Computed properties of Cs2Cd3As2Se (P6/mmm)

Cs2Cd3As2Se was derived from Cs2Zn3N2S (P6/mmm; itself a randomly generated crystal) by replacing S by Se, then replacing Zn by Cd, then replacing N by As.

PBE: plane-wave DFT (VASP), gave the structure
PET-OMat-S+D3(BJ): machine-learned potential, relaxed for itself

Computing times, on virtual CPUs of a shared server
Method | k-points | One run
PBE (VASP) | 4×4×4 | 4.6 min on 1 CPU
r2SCAN (VASP) | 4×4×4 | 9.2 min on 2 CPUs
PET-OMat-S+D3(BJ) | n/a | under 1 s on 1 CPU
One run is the wall time to compute the 8-atom cell from scratch, at fixed geometry with those k-points, plus any analysis of its bands, orbitals and charges, which differs between methods.

A machine-learned potential finds that this structure, once disturbed, distorts and gains at least 428 meV per atom.

The crystal is hexagonal (P6/mmm). Its primitive cell in JSON:
{"lattice_angstrom": [[8.6404, 0.0, 0.0], [-4.3202, 7.4828, 0.0], [0.0, 0.0, 7.6653]], "species": ["As", "As", "Se", "Cd", "Cd", "Cd", "Cs", "Cs"], "fractional": [[0.6667, 0.3333, 0.0], [0.3333, 0.6667, 0.0], [0.0, 0.0, 0.5], [0.5, 0.0, 0.0], [0.5, 0.5, 0.0], [0.0, 0.5, 0.0], [0.6667, 0.3333, 0.5], [0.3333, 0.6667, 0.5]]}

Property | PBE | PET-OMat-S+D3(BJ)
Formation energy (eV/atom) | 0.032 | 0.192
Volume per atom (Å³) | 61.95 | 62.14
Highest TO phonon at Γ (cm⁻¹) | n/a | 256

It has no band gap in PBE.

At 0 K, PET-OMat-S+D3(BJ) finds it unstable, with imaginary vibration at the zone centre (down to 34i cm⁻¹). In PBE it is unstable against its elements.